Relaxed point defects in Sc2Si2O7 (Fd-3m)

Each is one defect in a periodic cell, named by the atoms that it adds and removes. Nearby atoms may have rearranged, and its site needn't be the most stable one. Unless it was free, the lattice is the bulk crystal's, which may come from another functional.

One interstitial Li atom (LiO112Sc32Si32, charge +1), loosely relaxed in r2SCAN:
177
Lattice="-9.2863 0 9.2863 0 9.2863 9.2863 -9.2863 9.2863 0" pbc="T T T"
O -1.628 1.173 1.156
O -3.48 3.013 1.157
O -6.273 5.806 1.157
O -8.113 7.658 1.156
Si -2.295 0.026 2.319
Si -4.639 2.325 2.316
Si -6.961 4.647 2.316
Si -9.26 6.99 2.319
Sc -6.97 9.281 2.324
Sc -9.292 11.602 2.324
O -3.477 1.163 3
O -8.123 5.809 3
O -3.958 3.482 3.48
O -1.165 3.484 3.478
O -5.804 5.328 3.48
O -8.595 8.131 3.479
O -5.802 8.121 3.478
O -10.441 9.977 3.48
O -3.481 5.805 3.95
O -8.129 10.443 3.962
Si -6.958 2.328 4.635
Sc -2.335 2.329 4.632
Si -4.64 4.646 4.638
Sc -6.957 6.951 4.632
Si -9.287 9.285 4.646
Sc -4.649 9.279 4.648
Si -6.973 11.599 4.649
Sc -9.293 13.924 4.648
Sc -4.666 0.005 4.669
Sc -9.282 4.621 4.668
O -5.802 3.484 5.326
O -10.451 8.121 5.309
O -6.278 1.163 5.799
O -8.123 3.008 5.799
O -3.478 3.962 5.8
O -10.923 5.799 5.784
O -8.124 5.804 5.8
O -5.324 5.809 5.8
O -1.628 5.807 5.789
O -12.773 7.649 5.784
O -3.479 7.657 5.789
O -8.131 8.595 5.807
O -12.768 10.448 5.8
O -9.977 10.441 5.807
O -6.286 10.443 5.805
O -8.129 12.286 5.805
O -5.803 8.132 6.271
O -10.44 12.769 6.271
Si -2.295 4.644 6.937
Si -4.642 6.991 6.936
Sc -4.664 2.296 6.956
Si -11.6 4.649 6.964
Sc -6.991 4.621 6.956
Si -13.923 6.972 6.964
Sc -9.28 6.974 6.956
Sc -11.598 9.292 6.956
Si -6.97 9.286 6.963
Si -9.287 11.602 6.963
Sc -4.646 11.604 6.968
Sc -6.969 13.926 6.968
O -8.125 1.161 7.647
O -12.758 5.815 7.643
O -3.464 5.822 7.622
O -8.131 10.442 7.653
O -8.598 3.486 8.119
O -5.799 3.488 8.117
O -10.435 5.339 8.111
O -5.779 6.285 8.12
O -13.234 8.138 8.111
O -10.439 8.134 8.115
O -7.633 8.121 8.128
O -3.948 8.132 8.117
O -1.152 8.134 8.114
O -15.086 9.975 8.119
O -5.803 9.978 8.117
O -10.451 10.939 8.128
O -12.288 12.793 8.12
O -8.595 12.769 8.117
O -5.801 12.772 8.127
O -10.44 14.625 8.117
O -8.108 5.8 8.599
O -12.773 10.465 8.6
O -3.479 10.46 8.591
O -8.112 15.093 8.591
Sc -4.567 4.72 9.074
Sc -9.264 0.021 9.264
Si -11.605 2.336 9.282
Sc -13.924 4.649 9.281
Si -9.288 4.65 9.277
Si -16.236 6.967 9.282
Sc -11.601 6.971 9.276
Si -6.954 6.954 9.295
Sc -2.3 6.986 9.263
Si -13.923 9.285 9.277
Sc -9.28 9.292 9.275
Si -4.642 9.312 9.258
Sc -16.232 11.626 9.306
Si -11.618 11.618 9.295
Sc -6.956 11.617 9.297
Si -9.26 13.93 9.258
O -10.448 3.493 9.963
O -15.079 8.125 9.963
O -5.779 8.129 9.964
O -10.443 12.793 9.964
O -8.136 3.957 10.443
O -12.761 5.811 10.438
O -9.967 5.814 10.434
O -8.108 7.649 10.449
O -12.758 8.605 10.434
O -3.464 8.627 10.427
O -14.614 10.437 10.443
O -8.123 10.449 10.443
O -5.324 10.449 10.44
O -17.403 10.455 10.447
O -10.923 10.465 10.449
O -8.123 13.248 10.44
O -9.945 15.108 10.427
O -6.261 5.791 10.458
O -12.781 12.311 10.458
O -12.782 15.077 10.458
O -10.434 8.138 10.911
O -5.803 12.769 10.92
O -10.441 17.418 10.91
O -15.116 12.742 10.955
Sc -4.566 7.175 11.529
Sc -11.397 14.005 11.527
Sc -11.605 4.649 11.6
Si -7.022 4.638 11.61
Sc -13.924 6.968 11.6
Si -9.288 6.972 11.599
Si -11.6 9.285 11.599
Sc -6.989 9.293 11.627
Si -13.934 11.55 11.61
Sc -9.278 11.583 11.628
Li -13.907 13.952 11.584
O -8.135 5.806 12.291
O -12.767 10.437 12.291
O -10.444 15.57 12.741
O -12.288 17.415 12.741
O -10.448 6.285 12.755
O -12.287 8.125 12.755
O -8.598 8.129 12.763
O -5.799 8.131 12.761
O -10.443 9.975 12.763
O -15.097 10.899 12.773
O -5.802 10.923 12.765
O -13.279 12.741 12.793
O -16.96 12.761 12.773
O -10.441 12.774 12.761
O -7.649 12.77 12.765
O -15.117 14.58 12.793
O -8.123 10.449 13.24
O -12.782 15.077 13.224
Si -11.605 6.967 13.912
Si -9.286 9.286 13.929
Sc -11.633 11.625 13.904
Sc -16.234 16.225 13.904
Si -11.619 16.24 13.916
Si -13.933 13.925 13.985
O -10.445 8.127 14.608
O -15.098 12.761 14.636
O -8.125 8.601 15.088
O -9.971 10.447 15.088
O -12.771 10.455 15.079
O -12.767 13.243 15.099
O -17.403 15.087 15.079
O -14.615 15.092 15.099
O -10.442 12.773 15.561
O -15.086 17.417 15.561
Sc -9.263 6.986 16.227
Sc -11.586 9.309 16.227
Si -6.965 9.286 16.248
Si -9.286 11.607 16.248
O -10.445 10.928 17.408
O -12.287 12.78 17.411
O -15.079 15.572 17.411
O -16.931 17.414 17.408

One interstitial Li atom (LiO112Sc32Si32, atomic moments summing to 0.8 μB), relaxed in r2SCAN:
177
Lattice="-9.2863 0 9.2863 0 9.2863 9.2863 -9.2863 9.2863 0" pbc="T T T"
O -1.624 1.186 1.16
O -3.479 3.02 1.158
O -6.275 5.814 1.166
O -8.114 7.657 1.161
Si -2.296 0.033 2.317
Si -4.64 2.333 2.317
Sc -0.001 2.322 2.321
Si -6.963 4.65 2.319
Si -9.272 6.988 2.32
Sc -6.972 9.285 2.323
O -3.473 1.179 3.003
O -8.128 5.808 3.003
O -3.959 3.493 3.478
O -1.168 3.488 3.474
O -5.808 5.334 3.486
O -8.596 8.128 3.484
O -5.805 8.125 3.482
O -10.439 9.985 3.481
O -3.488 5.813 3.952
O -8.125 10.438 3.962
Si -6.961 2.329 4.638
Sc -2.333 2.327 4.631
Si -4.642 4.649 4.641
Sc -0.007 4.639 4.646
Sc -6.961 6.955 4.638
Si -9.288 9.283 4.645
Sc -4.648 9.285 4.649
Si -6.971 11.599 4.647
Sc -4.665 0.006 4.661
O -5.801 3.486 5.327
O -10.453 8.119 5.311
O -6.28 1.164 5.801
O -8.124 3.01 5.8
O -3.475 3.964 5.794
O -10.925 5.802 5.788
O -8.125 5.802 5.802
O -5.326 5.808 5.806
O -1.631 5.802 5.78
O -12.772 7.655 5.796
O -3.484 7.657 5.791
O -8.132 8.593 5.808
O -12.766 10.449 5.799
O -9.973 10.438 5.806
O -6.286 10.438 5.801
O -8.127 12.281 5.802
O -5.808 8.128 6.273
O -10.437 12.762 6.262
Si -2.29 4.642 6.933
Si -4.643 6.987 6.95
Sc -11.603 9.285 6.948
Si -9.285 2.323 6.962
Sc -4.652 2.311 6.956
Sc -6.976 4.637 6.97
Si -11.6 4.652 6.965
Si -13.926 6.976 6.971
Sc -9.281 6.97 6.957
Si -6.969 9.283 6.964
Si -9.282 11.598 6.959
Sc -4.643 11.607 6.966
Sc -6.967 13.927 6.968
Sc -9.284 16.247 6.965
O -8.123 1.166 7.648
O -12.757 5.818 7.648
O -3.457 5.819 7.618
O -8.129 10.438 7.649
O -8.599 3.488 8.121
O -5.801 3.483 8.122
O -10.435 5.341 8.112
O -5.777 6.284 8.133
O -13.235 8.137 8.121
O -10.44 8.133 8.117
O -7.635 8.12 8.129
O -3.961 8.144 8.111
O -1.144 8.14 8.107
O -15.089 9.976 8.123
O -5.804 9.986 8.115
O -10.444 10.927 8.122
O -12.269 12.773 8.103
O -8.584 12.762 8.113
O -5.797 12.775 8.131
O -10.415 14.602 8.092
O -8.111 5.803 8.601
O -12.769 10.458 8.598
O -3.483 10.474 8.588
O -8.102 15.089 8.594
Sc -4.513 4.688 9.096
Si -11.603 2.341 9.281
Sc -13.924 4.654 9.284
Si -9.287 4.652 9.278
Si -16.238 6.973 9.286
Sc -11.603 6.976 9.28
Si -6.951 6.952 9.305
Si -13.925 9.291 9.28
Sc -9.272 9.285 9.279
Si -4.64 9.321 9.258
Sc -16.238 11.621 9.294
Si -11.606 11.604 9.283
Sc -6.954 11.615 9.296
Si -9.254 13.928 9.252
Sc -11.606 16.233 9.284
O -10.423 12.772 9.945
O -10.449 3.5 9.964
O -15.082 8.133 9.972
O -5.791 8.149 9.96
O -8.139 3.957 10.445
O -12.764 5.817 10.442
O -9.97 5.818 10.434
O -8.12 7.656 10.449
O -12.763 8.611 10.44
O -3.461 8.669 10.424
O -14.613 10.448 10.443
O -8.121 10.45 10.441
O -17.406 10.454 10.446
O -10.92 10.458 10.446
O -5.325 10.467 10.436
O -12.765 12.307 10.445
O -8.115 13.251 10.437
O -9.938 15.107 10.419
O -6.293 5.81 10.482
O -12.851 15.074 10.53
O -10.444 8.136 10.913
O -5.8 12.78 10.923
O -10.435 17.429 10.924
O -15.106 12.76 10.957
Sc -4.556 7.223 11.514
Sc -11.413 13.974 11.471
Si -7.027 4.646 11.612
Sc -11.607 4.654 11.601
Sc -13.926 6.972 11.604
Si -9.294 6.976 11.603
Si -11.603 9.29 11.602
Sc -6.982 9.296 11.627
Si -13.934 11.569 11.611
Sc -9.279 11.597 11.617
Li -13.93 14.017 11.62
O -8.158 5.8 12.297
O -12.766 10.447 12.289
O -10.455 15.569 12.739
O -10.461 6.289 12.752
O -12.295 8.132 12.759
O -8.606 8.128 12.766
O -5.827 8.137 12.788
O -10.446 9.975 12.766
O -15.097 10.904 12.772
O -5.801 10.93 12.765
O -16.967 12.754 12.77
O -13.283 12.754 12.788
O -10.446 12.768 12.765
O -7.65 12.772 12.764
O -15.153 14.571 12.83
O -12.285 17.433 12.753
O -8.124 10.45 13.243
O -12.806 15.092 13.257
Si -11.609 6.972 13.916
Si -9.286 9.285 13.932
Sc -11.619 11.621 13.914
Sc -9.294 13.923 13.939
Sc -16.239 16.217 13.909
Si -11.629 16.236 13.912
Si -13.936 13.932 13.993
O -10.451 8.128 14.607
O -15.095 12.755 14.645
O -8.127 8.604 15.09
O -12.77 10.453 15.083
O -9.971 10.452 15.087
O -12.769 13.243 15.106
O -17.408 15.079 15.084
O -14.621 15.085 15.123
O -10.444 12.774 15.562
O -15.088 17.415 15.569
Sc -11.598 9.291 16.247
Si -6.969 9.285 16.249
O -10.446 10.934 17.41
O -12.286 12.787 17.414
O -15.074 15.576 17.425
O -16.93 17.415 17.414
Sc -9.288 9.295 18.562

One interstitial Li atom (LiO112Sc32Si32, charge -1, atomic moments summing to 1.6 μB), relaxed in r2SCAN:
177
Lattice="-9.2863 0 9.2863 0 9.2863 9.2863 -9.2863 9.2863 0" pbc="T T T"
O -1.623 1.188 1.164
O -3.475 3.019 1.158
O -6.264 5.809 1.155
O -8.096 7.664 1.163
Si -2.293 0.028 2.319
Si -4.633 2.331 2.317
Si -6.957 4.65 2.316
Si -9.252 6.993 2.32
Sc -9.284 11.604 2.329
O -3.469 1.175 3
O -8.103 5.819 2.999
O -3.952 3.489 3.477
O -1.161 3.49 3.476
O -5.793 5.331 3.474
O -8.582 8.135 3.486
O -5.794 8.124 3.472
O -10.437 9.986 3.486
O -3.474 5.808 3.946
O -8.128 10.447 3.966
Si -6.955 2.324 4.641
Sc -2.334 2.33 4.636
Si -4.634 4.65 4.635
Sc -6.96 6.953 4.624
Si -9.284 9.288 4.648
Sc -4.644 9.285 4.645
Si -6.97 11.603 4.649
Sc -9.276 4.6 4.682
Sc -9.286 13.924 4.65
O -5.795 3.49 5.324
O -10.447 8.123 5.314
O -6.276 1.164 5.799
O -8.122 3.007 5.799
O -3.469 3.966 5.79
O -10.913 5.803 5.795
O -8.116 5.815 5.794
O -5.317 5.82 5.785
O -1.622 5.802 5.777
O -12.765 7.654 5.792
O -3.482 7.665 5.773
O -8.13 8.602 5.808
O -12.769 10.45 5.801
O -9.973 10.442 5.811
O -6.286 10.448 5.805
O -8.128 12.286 5.806
O -5.805 8.139 6.261
O -10.436 12.766 6.265
Si -2.292 4.648 6.937
Si -4.637 6.999 6.929
Si -6.964 -0.001 6.964
Si -9.283 2.316 6.966
Sc -4.646 2.33 6.969
Sc -6.939 4.65 6.96
Si -11.596 4.652 6.966
Si -13.92 6.976 6.962
Sc -9.275 6.972 6.951
Sc -11.603 9.296 6.955
Si -6.969 9.29 6.961
Si -9.284 11.604 6.964
Sc -4.643 11.606 6.969
Sc -9.295 16.236 6.979
O -8.119 1.164 7.648
O -12.752 5.819 7.645
O -3.448 5.841 7.586
O -8.13 10.444 7.651
O -8.603 3.481 8.127
O -5.819 3.465 8.146
O -10.434 5.341 8.117
O -5.79 6.306 8.101
O -13.228 8.137 8.115
O -10.435 8.137 8.115
O -7.638 8.127 8.124
O -3.967 8.161 8.09
O -1.131 8.152 8.099
O -15.085 9.97 8.123
O -5.805 9.99 8.113
O -10.446 10.938 8.129
O -12.275 12.787 8.11
O -8.583 12.766 8.117
O -5.795 12.78 8.129
O -10.413 14.604 8.095
O -8.112 5.805 8.595
O -12.766 10.461 8.597
O -3.484 10.479 8.588
O -8.095 15.088 8.589
Sc -4.551 4.757 9.064
Si -11.598 2.341 9.281
Sc -6.971 2.334 9.281
Si -9.28 4.65 9.276
Sc -13.92 4.652 9.282
Si -16.232 6.974 9.279
Sc -11.593 6.976 9.275
Si -6.956 6.958 9.292
Sc -2.357 6.96 9.289
Si -13.921 9.29 9.275
Sc -9.277 9.301 9.281
Si -4.636 9.321 9.253
Si -11.616 11.623 9.301
Sc -6.962 11.626 9.298
Si -9.253 13.932 9.26
Sc -9.3 18.561 9.301
O -5.791 8.15 9.946
O -10.448 3.502 9.968
O -15.067 8.121 9.965
O -10.428 12.788 9.954
O -8.137 3.959 10.448
O -12.753 5.814 10.437
O -9.961 5.818 10.434
O -8.111 7.656 10.445
O -12.751 8.608 10.432
O -3.451 8.664 10.413
O -14.613 10.427 10.45
O -10.913 10.457 10.448
O -8.12 10.455 10.444
O -5.319 10.465 10.434
O -8.106 13.251 10.436
O -9.904 15.121 10.418
O -6.282 5.801 10.45
O -17.408 10.452 10.453
O -12.77 12.278 10.463
O -12.826 15.001 10.539
O -10.434 8.135 10.91
O -5.794 12.777 10.921
O -10.414 17.444 10.933
O -15.118 12.737 10.97
Sc -4.553 7.183 11.499
Sc -11.358 14.035 11.506
Si -7.006 4.641 11.608
Sc -11.594 4.653 11.599
Sc -13.918 6.971 11.599
Si -9.28 6.976 11.601
Sc -16.244 9.291 11.602
Si -11.595 9.286 11.599
Sc -6.932 9.292 11.594
Si -13.93 11.556 11.604
Sc -9.273 11.579 11.648
Li -13.88 13.949 11.588
O -8.136 5.803 12.291
O -12.768 10.428 12.295
O -10.447 6.284 12.749
O -12.283 8.12 12.747
O -10.428 15.587 12.75
O -8.601 8.125 12.768
O -5.82 8.118 12.789
O -10.441 9.97 12.765
O -15.097 10.894 12.776
O -5.795 10.929 12.762
O -13.286 12.725 12.813
O -16.96 12.762 12.777
O -10.446 12.755 12.783
O -7.64 12.773 12.766
O -15.117 14.571 12.8
O -12.276 17.427 12.751
O -8.122 10.454 13.242
O -12.77 15.075 13.261
Si -11.597 6.971 13.91
Sc -6.967 6.957 13.906
Si -9.281 9.285 13.934
Sc -4.653 9.284 13.934
Sc -11.643 11.628 13.903
Si -11.615 16.238 13.915
Si -13.928 13.932 13.983
O -10.445 8.125 14.603
O -15.097 12.763 14.644
O -8.118 8.603 15.086
O -9.967 10.448 15.089
O -12.775 10.454 15.083
O -12.767 13.242 15.111
O -17.405 15.086 15.083
O -14.612 15.088 15.11
O -10.441 12.772 15.57
O -15.082 17.416 15.568
Sc -11.598 9.286 16.25
Sc -16.246 13.935 16.248
O -10.446 10.933 17.413
O -12.283 12.791 17.419
O -15.067 15.574 17.417
O -16.922 17.412 17.411

F in place of one O atom (FO55Sc16Si16, charge -1), loosely relaxed in r2SCAN:
88
Lattice="0 9.2863 0 -9.2863 0 0 0 0 9.2863" pbc="T T T"
Si -2.315 2.3 0.002
Sc -4.659 4.625 0.031
Si -0.006 4.622 0
Si -6.986 6.969 0.002
Si -4.666 9.28 0.001
Sc -6.898 2.389 0.144
O -1.152 3.459 0.68
O -5.827 8.135 0.684
F -8.221 1.065 0.982
O -1.648 1.111 1.129
O -8.175 7.635 1.129
O -5.333 1.18 1.181
O -3.468 2.995 1.175
O -8.107 3.953 1.18
O -6.29 5.818 1.175
O -3.486 5.801 1.192
O -0.691 5.775 1.167
O -3.512 8.597 1.168
O -1.191 8.094 1.626
O -5.763 3.523 1.682
Si -4.613 2.339 2.348
Sc -2.308 4.634 2.339
Si -6.947 4.673 2.348
Sc -4.655 6.985 2.331
Si -0.006 6.958 2.318
Si -2.327 9.281 2.316
Sc -6.933 0.119 2.365
Sc -9.172 2.352 2.362
O -3.475 1.163 3.008
O -8.125 5.808 3.007
O -1.16 0.668 3.472
O -5.77 1.672 3.523
O -7.613 3.515 3.522
O -3.94 3.491 3.502
O -1.154 3.465 3.478
O -5.797 5.347 3.503
O -1.166 6.274 3.48
O -8.615 8.125 3.473
O -5.821 8.133 3.48
O -3.012 8.122 3.48
O -8.115 1.169 3.953
O -3.484 5.805 3.971
Sc -4.675 0.039 4.625
Sc -9.242 4.608 4.621
Si -2.331 6.959 4.639
Si -0.009 9.276 4.628
Si -6.949 2.337 4.673
Sc -2.29 2.317 4.66
Si -4.638 4.65 4.663
Sc -6.962 6.992 4.664
O -1.168 8.115 5.321
O -5.797 3.49 5.355
O -6.29 1.162 5.816
O -3.484 1.175 5.812
O -0.691 1.157 5.781
O -8.125 2.996 5.815
O -3.481 3.961 5.815
O -8.114 5.804 5.812
O -5.328 5.807 5.815
O -1.643 5.804 5.814
O -3.486 7.648 5.813
O -8.13 8.594 5.783
O -1.163 3.466 6.287
O -5.821 8.125 6.288
Sc -0.047 6.93 6.911
Sc -2.361 9.256 6.933
Si -6.995 0.001 6.983
Sc -4.661 2.308 6.991
Si 0 2.292 6.981
Sc -6.986 4.633 6.999
Si -2.327 4.626 6.97
Si -4.66 6.962 6.971
O -8.167 1.12 7.63
O -3.486 5.802 7.657
O -5.821 0.679 8.135
O -1.188 1.607 8.109
O -8.611 3.466 8.134
O -5.809 3.48 8.135
O -3.009 3.47 8.134
O -1.169 5.31 8.126
O -5.816 6.279 8.135
O -7.679 8.104 8.116
O -3.977 8.119 8.128
O -1.225 8.062 8.079
O -3.507 1.156 8.607
O -8.128 5.776 8.608
Sc -2.367 6.912 9.261
Sc -0.111 9.156 9.259

F in place of one O atom (FO55Sc16Si16, charge -3), loosely relaxed in r2SCAN:
88
Lattice="0 9.2863 0 -9.2863 0 0 0 0 9.2863" pbc="T T T"
Si -2.329 2.316 0.005
Si -6.971 6.957 0.004
Sc -7.09 2.195 0.123
Sc -4.701 4.585 0.056
O -1.179 3.51 0.668
O -5.777 8.108 0.667
O -1.671 1.174 1.147
O -8.113 7.616 1.147
O -5.291 1.161 1.159
O -3.488 3.01 1.164
O -8.126 3.996 1.16
O -6.276 5.799 1.164
O -3.505 5.781 1.19
O -0.683 5.805 1.16
O -3.482 8.604 1.16
F -8.451 0.838 1.485
O -5.786 3.501 1.681
O -1.185 8.102 1.654
Si -2.286 0.009 2.312
Sc -6.816 0.057 2.261
Si -4.628 2.337 2.332
Sc -9.23 2.471 2.262
Si -6.949 4.659 2.332
Sc -2.261 4.661 2.29
Si -9.277 7.001 2.311
Sc -4.626 7.026 2.289
O -3.483 1.16 3.003
O -8.127 5.804 3.003
O -1.185 0.667 3.505
O -5.778 1.653 3.499
O -7.634 3.509 3.499
O -3.963 3.476 3.502
O -1.199 3.469 3.519
O -5.811 5.324 3.502
O -1.162 6.271 3.482
O -8.619 8.102 3.505
O -5.819 8.087 3.519
O -3.017 8.125 3.482
O -8.114 1.174 3.991
O -3.487 5.799 3.972
Si -9.278 0.009 4.606
Sc -4.629 0.033 4.583
Si -6.972 2.315 4.649
Sc -9.255 4.658 4.584
Sc -2.352 2.352 4.671
Si -4.645 4.641 4.653
Sc -6.935 6.934 4.671
Si -2.337 6.95 4.656
O -5.814 3.473 5.338
O -1.162 8.125 5.337
O -3.505 1.131 5.826
O -6.277 1.156 5.807
O -0.683 1.16 5.803
O -8.131 3.01 5.807
O -3.493 3.954 5.813
O -8.155 5.782 5.826
O -5.333 5.793 5.814
O -1.651 5.8 5.808
O -3.487 7.635 5.808
O -8.127 8.603 5.803
O -1.182 3.476 6.282
O -5.811 8.104 6.281
Sc -2.264 0.029 6.946
Si -0.013 2.337 6.948
Sc -9.258 7.022 6.945
Si -6.95 9.273 6.948
Sc -4.703 2.264 7.023
Sc -7.022 4.583 7.021
Si -2.333 4.641 6.966
Si -4.645 6.954 6.966
O -8.126 1.16 7.61
O -3.492 5.794 7.653
O -5.786 0.639 8.106
O -1.179 1.652 8.098
O -8.647 3.5 8.106
O -3.016 3.474 8.134
O -1.181 5.326 8.13
O -5.812 6.27 8.134
O -7.635 8.108 8.097
O -3.961 8.106 8.13
O -1.197 8.089 8.139
O -5.828 3.459 8.151
O -3.487 1.156 8.597
O -8.13 5.799 8.597
Sc -9.227 0.058 9.136
Si -0.011 4.659 9.269
Sc -2.35 6.936 9.256
Si -4.627 9.275 9.269

F in place of one O atom (FO55Sc16Si16, charge -2, atomic moments summing to 0.8 μB), loosely relaxed in r2SCAN:
88
Lattice="0 9.2863 0 -9.2863 0 0 0 0 9.2863" pbc="T T T"
Si -2.303 2.301 0.022
Sc -4.655 4.608 0.027
Si -0.003 4.607 0.021
Sc -6.885 2.236 0.101
O -5.794 8.104 0.646
O -1.176 3.485 0.699
F -8.452 1.275 1.033
O -8.137 7.627 1.134
O -1.7 1.148 1.17
O -5.288 1.158 1.166
O -3.489 3.008 1.172
O -8.131 3.957 1.207
O -6.283 5.803 1.165
O -3.484 5.805 1.173
O -0.682 5.799 1.162
O -3.498 8.588 1.161
O -1.168 8.112 1.629
O -5.786 3.498 1.67
Sc -6.992 0.095 2.24
Si -2.317 0.008 2.311
Si -4.63 2.333 2.341
Si -6.958 4.657 2.336
Sc -4.678 7.036 2.255
Si -0.01 6.966 2.329
Sc -2.363 4.644 2.353
Sc -9.218 2.385 2.469
O -3.494 1.161 3.021
O -8.124 5.813 3.005
O -1.169 0.687 3.494
O -5.789 1.674 3.506
O -7.63 3.514 3.53
O -3.957 3.491 3.495
O -1.214 3.511 3.512
O -5.809 5.334 3.496
O -1.166 6.28 3.484
O -8.627 8.129 3.477
O -5.818 8.13 3.475
O -3.007 8.129 3.476
O -8.132 1.184 3.976
O -3.476 5.795 3.976
Sc -4.678 0.058 4.58
Sc -6.949 6.972 4.626
Si -2.327 6.962 4.644
Si -0.009 9.281 4.638
Si -6.956 2.328 4.669
Sc -2.303 2.32 4.696
Sc -9.253 4.616 4.653
Si -4.642 4.65 4.654
O -5.8 3.482 5.346
O -1.161 8.119 5.323
O -3.484 1.15 5.808
O -6.284 1.155 5.806
O -0.683 1.159 5.804
O -8.121 2.99 5.832
O -3.48 3.955 5.813
O -8.129 5.816 5.8
O -5.326 5.803 5.805
O -1.635 5.797 5.815
O -3.477 7.637 5.811
O -8.127 8.597 5.791
O -1.164 3.466 6.295
O -5.812 8.114 6.275
Sc 0.001 6.962 6.94
Sc -4.668 2.301 6.987
Si -0.004 2.295 6.998
Sc -6.997 4.612 6.995
Si -2.322 4.632 6.974
Si -4.644 6.954 6.957
Si -6.965 9.272 6.953
Sc -2.372 9.268 6.986
O -8.138 1.11 7.65
O -3.478 5.798 7.652
O -5.794 0.654 8.113
O -1.181 1.621 8.12
O -8.621 3.468 8.136
O -5.814 3.474 8.139
O -3.012 3.47 8.139
O -1.165 5.313 8.139
O -5.803 6.265 8.121
O -7.644 8.076 8.091
O -3.961 8.118 8.114
O -1.207 8.087 8.093
O -3.492 1.149 8.599
O -8.123 5.772 8.615
Sc -9.224 9.131 9.228
Si -6.96 6.936 9.274
Sc -2.3 6.902 9.28
Si -4.636 9.27 9.276

F in place of one O atom (FO111Sc32Si32, charge +1), relaxed in r2SCAN:
176
Lattice="-9.2863 0 9.2863 0 9.2863 9.2863 -9.2863 9.2863 0" pbc="T T T"
Si -2.325 2.323 0
O -1.631 1.162 1.162
O -3.483 3.008 1.163
O -6.279 5.822 1.167
O -8.125 7.651 1.176
Si -2.325 0 2.323
Sc -0.011 2.32 2.319
Si -6.968 4.647 2.321
Sc -2.336 4.642 2.331
Sc -7.119 9.204 2.404
O -3.483 1.163 3.008
O -8.131 5.805 3.011
O -3.959 3.483 3.483
O -1.165 3.48 3.48
O -5.808 5.331 3.487
O -8.62 8.125 3.484
O -5.821 8.129 3.482
O -10.446 9.974 3.484
O -3.488 5.808 3.958
O -8.124 10.434 3.959
Si -6.968 2.321 4.647
Sc -2.336 2.331 4.642
Sc -9.278 4.644 4.644
Si -4.642 4.64 4.64
Sc -0.011 4.644 4.644
Si -2.325 6.968 4.642
Sc -13.929 9.286 4.645
Sc -6.931 6.945 4.667
Si -9.301 9.29 4.66
O -5.808 3.487 5.331
O -10.453 8.128 5.331
O -6.279 1.167 5.821
O -8.131 3.011 5.805
O -3.488 3.958 5.808
O -10.922 5.805 5.805
O -8.122 5.805 5.806
O -5.33 5.805 5.805
O -1.641 5.805 5.805
O -12.775 7.647 5.796
O -3.487 7.652 5.802
O -8.131 8.599 5.804
O -12.771 10.449 5.811
O -9.976 10.448 5.808
O -6.279 10.444 5.788
O -8.129 12.291 5.798
O -5.808 8.123 6.279
O -10.452 12.768 6.282
Sc -6.932 4.667 6.944
Sc -11.579 9.29 6.94
Si -2.324 4.642 6.968
Sc -9.279 6.966 6.966
Si -4.642 6.97 6.969
Sc -0.011 6.966 6.966
Si -16.249 9.284 6.972
Si -6.968 9.289 6.963
Sc -2.336 9.278 6.967
Sc -13.936 11.605 6.975
Si -9.288 11.612 6.967
Sc -6.979 13.927 6.97
O -12.775 5.796 7.647
O -8.128 10.45 7.649
O -8.125 1.176 7.651
O -3.487 5.802 7.652
O -8.62 3.484 8.125
O -5.821 3.483 8.128
O -10.453 5.331 8.128
O -5.808 6.279 8.123
O -13.225 8.099 8.099
O -10.446 8.125 8.124
O -7.651 8.127 8.127
O -3.959 8.126 8.126
O -1.166 8.131 8.13
O -5.804 9.973 8.121
O -10.455 10.923 8.125
O -12.304 12.762 8.135
O -8.603 12.773 8.124
O -5.806 12.773 8.124
O -10.452 14.615 8.128
O -15.088 9.97 8.161
O -8.131 5.804 8.599
O -12.783 10.438 8.614
O -3.483 10.446 8.601
O -8.13 15.098 8.605
Sc -7.118 2.404 9.205
Si -13.892 9.205 9.204
Sc -13.929 4.645 9.286
Si -9.301 4.66 9.289
Sc -11.579 6.941 9.29
Si -16.249 6.972 9.284
Si -6.968 6.963 9.289
Sc -2.336 6.967 9.279
Sc -9.284 9.286 9.286
Si -4.646 9.288 9.288
Sc -0.013 9.291 9.29
Si -11.61 11.603 9.293
Sc -6.962 11.608 9.288
Sc -13.934 13.921 9.292
Si -9.288 13.93 9.285
O -10.446 3.484 9.974
O -5.804 8.121 9.973
O -15.088 8.161 9.97
O -10.455 12.771 9.974
O -8.124 3.958 10.434
O -12.771 5.811 10.45
O -9.977 5.808 10.448
O -6.279 5.789 10.444
O -8.128 7.649 10.45
O -12.783 8.613 10.438
O -3.483 8.601 10.446
O -17.378 10.448 10.448
F -14.562 10.448 10.448
O -10.924 10.448 10.448
O -8.126 10.448 10.448
O -5.333 10.448 10.448
O -8.128 13.247 10.446
O -12.771 15.085 10.447
O -9.977 15.088 10.449
O -12.783 12.283 10.459
O -10.455 8.124 10.922
O -15.088 12.736 10.926
O -5.804 12.775 10.923
O -10.446 17.412 10.922
Sc -13.936 6.975 11.605
Si -9.288 6.967 11.612
Si -11.61 9.293 11.603
Sc -6.962 9.288 11.608
Sc -9.284 11.611 11.611
Si -4.646 11.608 11.608
Si -16.249 13.924 11.612
Sc -11.578 13.957 11.607
Si -9.301 16.236 11.607
Sc -13.93 16.25 11.61
Si -13.891 11.693 11.692
O -8.13 5.799 12.291
O -12.784 10.459 12.283
O -15.088 10.926 12.735
O -10.452 6.282 12.768
O -12.304 8.134 12.762
O -8.604 8.124 12.772
O -5.806 8.124 12.772
O -10.455 9.974 12.771
O -5.805 10.924 12.775
O -16.944 12.76 12.76
O -13.224 12.797 12.797
O -10.446 12.773 12.773
O -7.651 12.77 12.77
O -15.09 14.608 12.767
O -10.454 15.566 12.768
O -12.292 17.415 12.768
O -8.128 10.447 13.248
O -12.775 15.101 13.25
Sc -6.979 6.97 13.927
Sc -13.935 9.292 13.92
Si -9.288 9.285 13.93
Si -16.249 11.612 13.924
Si -13.933 13.945 13.945
Si -11.616 16.25 13.932
Sc -11.578 11.607 13.957
O -10.452 8.128 14.615
O -15.09 12.767 14.608
O -8.13 8.605 15.098
O -12.771 10.447 15.085
O -9.977 10.449 15.088
O -12.775 13.249 15.1
O -17.42 15.091 15.092
O -14.626 15.091 15.091
O -10.454 12.768 15.566
O -15.09 17.415 15.575
Si -9.301 11.607 16.236
Si -13.933 16.237 16.237
Sc -13.93 11.61 16.25
Si -11.616 13.932 16.25
O -10.446 10.923 17.412
O -12.292 12.768 17.415
O -15.09 15.575 17.416
O -16.945 17.422 17.422
